Relaxed surfaces of GeCa3Te4 (R3m)

Miller indices refer to the conventional cell with roughly a = 8.9 Å, c = 10.9 Å. A slab's termination, or an adsorbate's site, needn't be the most stable one. Unless it was free, the lattice is the bulk crystal's, which may come from another functional.

A (10-11) slab (6 Ca, 2 Ge and 8 Te atoms), relaxed in r2SCAN+rVV10 with the first 8 atoms held:
16
Lattice="6.3158 0 0 -0.0581 6.3155 0 0 0 24.4947" pbc="T T F"
Ge 0.186 6.073 10.433
Ca 3.125 3.161 10.669
Te -0.021 3.279 10.663
Te 2.979 6.306 10.663
Ca 3.125 0.025 13.834
Te 3.105 3.181 13.825
Ca 6.261 3.19 13.834
Te 6.295 0.02 13.952
Te 3.179 3.108 7.366
Te 0.021 6.237 7.523
Ca 0.019 3.092 7.627
Ca 3.166 6.268 7.627
Ge 0.176 6.083 16.737
Ca 3.106 3.18 16.94
Te 3.009 0.002 16.977
Te 6.284 3.307 16.977

A (11-20) slab (9 Ca, 3 Ge and 12 Te atoms), relaxed in r2SCAN+rVV10:
24
Lattice="6.3158 0 0 0.1162 8.9721 0 0 0 28.3461" pbc="T T F"
Te 6.332 6.762 7.538
Ca 3.192 6.728 7.811
Te 3.309 0.018 9.713
Te 3.207 4.39 9.677
Ge 6.201 8.566 9.698
Ca 6.367 4.576 9.806
Ca 3.195 2.235 11.945
Ca 3.27 6.724 11.914
Te 0.101 6.839 11.874
Te 6.343 2.354 12.05
Ca 0.009 0.051 14.173
Ge 6.165 4.177 14.173
Te 3.329 4.476 14.173
Te 3.281 8.955 14.173
Te 6.343 2.354 16.296
Ca 3.195 2.235 16.401
Ca 3.27 6.724 16.433
Te 0.101 6.839 16.472
Ca 6.367 4.576 18.541
Te 3.309 0.018 18.634
Ge 6.201 8.566 18.649
Te 3.207 4.39 18.669
Ca 3.192 6.728 20.535
Te 6.332 6.762 20.808

A (10-11) slab (6 Ca, 2 Ge and 8 Te atoms), relaxed in r2SCAN+rVV10 with the first 8 atoms held:
16
Lattice="6.3158 0 0 -0.0581 6.3155 0 0 0 24.8541" pbc="T T F"
Ca 3.125 0.025 10.911
Te 3.105 3.181 10.902
Ca 6.261 3.19 10.911
Te 6.295 0.02 11.029
Ge 0.128 6.131 13.825
Te 2.979 0.048 14.056
Ca 3.067 3.219 14.062
Te 6.237 3.337 14.056
Te 2.979 0.014 7.776
Ca 3.091 3.196 7.831
Te 6.271 3.337 7.776
Ge 0.184 6.075 8.133
Ca 3.088 0.058 17.135
Te 6.251 0.064 17.116
Ca 6.228 3.227 17.135
Te 3.071 3.215 17.313

A (21-31) slab (12 Ca, 4 Ge and 16 Te atoms), relaxed in r2SCAN+rVV10 with the first 16 atoms held:
32
Lattice="6.3158 0 0 0.1742 14.1733 0 0 0 27.6737" pbc="T T F"
Ca 0.055 4.265 11.728
Te 3.211 4.253 11.724
Ca 3.307 11.348 11.722
Te 6.452 11.451 11.664
Ge 6.188 8.196 13.026
Ca 3.191 1.431 13.138
Te 3.395 8.506 13.129
Te 0.021 1.479 13.246
Ca 3.249 5.694 14.536
Te 0.079 5.797 14.478
Ca 0.171 12.784 14.542
Te 3.327 12.772 14.538
Ge 6.129 2.542 15.84
Te 3.337 2.853 15.943
Ca 3.307 9.951 15.952
Te 0.137 9.999 16.06
Te 6.359 12.685 7.531
Ca 3.22 12.552 7.801
Te 3.23 9.709 8.813
Ca 6.39 9.931 9.026
Ge 6.226 13.771 10.145
Te 3.449 14.151 10.286
Te 6.35 7.076 10.371
Ca 3.203 7.061 10.468
Ca 3.188 0.08 17.248
Te 0.013 0.196 17.297
Ca 6.403 7.22 17.335
Te 3.246 7.06 17.365
Ge 6.235 11.058 18.632
Te 3.457 11.482 18.747
Ca 3.222 8.733 19.863
Te 6.361 8.666 20.133

A (11-23) slab (12 Ca, 4 Ge and 16 Te atoms), relaxed in r2SCAN+rVV10 with the first 16 atoms held:
32
Lattice="6.3158 0 0 -0.0581 14.0703 0 0 0 27.7699" pbc="T T F"
Ge 0.186 13.962 11.446
Ca 3.125 7.031 11.771
Te 2.979 14.066 11.756
Te -0.021 6.973 11.874
Ca 3.125 2.827 13.185
Te 6.295 2.934 13.232
Te 3.105 9.855 13.179
Ca 6.261 9.859 13.191
Ge 0.186 5.535 14.28
Te 2.979 5.639 14.591
Ca 3.067 12.674 14.605
Te 6.237 12.617 14.708
Te 3.105 1.428 16.014
Ca 6.261 1.432 16.026
Ca 3.067 8.47 16.02
Te 6.237 8.578 16.067
Te 3.16 12.674 7.461
Ca 0 12.763 7.704
Te 0.062 1.426 8.977
Ca 3.208 1.369 9.024
Te 3.159 4.29 10.178
Te 0.016 11.301 10.342
Ca 3.161 11.404 10.366
Ca -0.001 4.207 10.494
Ge 0.188 11.208 17.092
Te 6.232 4.275 17.391
Te 2.947 11.231 17.385
Ca 3.048 4.077 17.53
Ca 3.022 0.033 18.821
Te 6.207 -0.001 18.801
Ge 0.15 2.629 19.696
Te 2.827 2.741 20.205
